Relaxed crystal structures

Cu2ZnSiS4 (Pmn21), relaxed in HSEsol:
{"group": "Pmn2_1", "cell": {"a": 7.28, "b": 6.394, "c": 6.085}, "sites": [["Cu", "4b", 0.2478, 0.1722, 0], ["Zn", "2a", 0, 0.3486, 0.4906], ["Si", "2a", 0, 0.6705, 0.99], ["S", "2a", 0, 0.3572, 0.8739], ["S", "2a", 0, 0.6797, 0.3404], ["S", "4b", 0.2369, 0.8335, 0.873]]}
